Relaxed crystal structures

Sr2Al2Ge3 (C2/m), relaxed in r2SCAN:
{"group": "C2/m", "cell": {"a": 16.777, "b": 4.207, "c": 12.2, "beta": 125.41}, "sites": [["Sr", "4i", 0.1174, 0, 0.4587], ["Sr", "4i", 0.2329, 0, 0.8388], ["Al", "4i", 0.0815, 0, 0.1426], ["Al", "4i", 0.4673, 0, 0.1938], ["Ge", "4i", 0.1064, 0, 0.9535], ["Ge", "4i", 0.3498, 0, 0.7112], ["Ge", "4i", 0.4327, 0, 0.3809]]}

AlGe7 (P-43m), relaxed in r2SCAN:
{"group": "P-43m", "cell": {"a": 5.703}, "sites": [["Al", "1a", 0, 0, 0], ["Ge", "3c", 0, 0.5, 0.5], ["Ge", "4e", 0.2499, 0.2499, 0.2499]]}

Al2Ge9 (Pmma), relaxed in r2SCAN:
{"group": "Pmma", "cell": {"a": 3.976, "b": 4.003, "c": 30.26}, "sites": [["Al", "2e", 0.25, 0, 0.0347], ["Al", "2f", 0.25, 0.5, 0.968], ["Ge", "2f", 0.25, 0.5, 0.0922], ["Ge", "2f", 0.25, 0.5, 0.8539], ["Ge", "2e", 0.25, 0, 0.8063], ["Ge", "2e", 0.25, 0, 0.241], ["Ge", "2f", 0.25, 0.5, 0.2879], ["Ge", "2f", 0.25, 0.5, 0.6648], ["Ge", "2e", 0.25, 0, 0.6179], ["Ge", "2e", 0.25, 0, 0.4294], ["Ge", "2f", 0.25, 0.5, 0.4764]]}

AlGe8 (R-3m), relaxed in r2SCAN:
{"group": "R-3m", "cell": {"a": 4.067, "c": 85.881}, "sites": [["Al", "6c", 0, 0, 0.345], ["Ge", "6c", 0, 0, 0.3138], ["Ge", "6c", 0, 0, 0.2852], ["Ge", "6c", 0, 0, 0.0574], ["Ge", "6c", 0, 0, 0.0861], ["Ge", "6c", 0, 0, 0.4287], ["Ge", "6c", 0, 0, 0.4574], ["Ge", "6c", 0, 0, 0.2], ["Ge", "6c", 0, 0, 0.1713]]}

AlGe8 (C2/m), relaxed in r2SCAN:
{"group": "C2/m", "cell": {"a": 7.055, "b": 4.079, "c": 28.573, "beta": 94.93}, "sites": [["Al", "4i", 0.385, 0, 0.0355], ["Ge", "4i", 0.7336, 0, 0.0574], ["Ge", "4i", 0.7024, 0, 0.1427], ["Ge", "4i", 0.0454, 0, 0.1707], ["Ge", "4i", 0.0815, 0, 0.2572], ["Ge", "4i", 0.4248, 0, 0.2852], ["Ge", "4i", 0.4548, 0, 0.3717], ["Ge", "4i", 0.798, 0, 0.3996], ["Ge", "4i", 0.8284, 0, 0.486]]}

Al7Ge33 (P-3), relaxed in r2SCAN:
{"group": "P-3", "cell": {"a": 6.959, "c": 42.619}, "sites": [["Al", "2d", "1/3", "2/3", 0.0355], ["Al", "6g", 0.4123, 0.103, 0.0148], ["Al", "6g", 0.1996, 0.2475, 0.0491], ["Ge", "6g", 0.3247, 0.3305, 0.1057], ["Ge", "2c", 0, 0, 0.1278], ["Ge", "2d", "1/3", "2/3", 0.1254], ["Ge", "2d", "1/3", "2/3", 0.8776], ["Ge", "2c", 0, 0, 0.1848], ["Ge", "2d", "1/3", "2/3", 0.1831], ["Ge", "2d", "1/3", "2/3", 0.8188], ["Ge", "6g", 0.3367, 0.0018, 0.2021], ["Ge", "6g", 0.3352, 0.001, 0.2599], ["Ge", "6g", 0.3323, 0.3328, 0.279], ["Ge", "6g", 0.3328, 0.3331, 0.3367], ["Ge", "2c", 0, 0, 0.356], ["Ge", "2d", "1/3", "2/3", 0.3559], ["Ge", "2d", "1/3", "2/3", 0.6442], ["Ge", "2c", 0, 0, 0.4136], ["Ge", "2d", "1/3", "2/3", 0.4136], ["Ge", "2d", "1/3", "2/3", 0.5865], ["Ge", "6g", 0.3335, 0.0001, 0.4327], ["Ge", "6g", 0.3334, 0.0001, 0.4904]]}
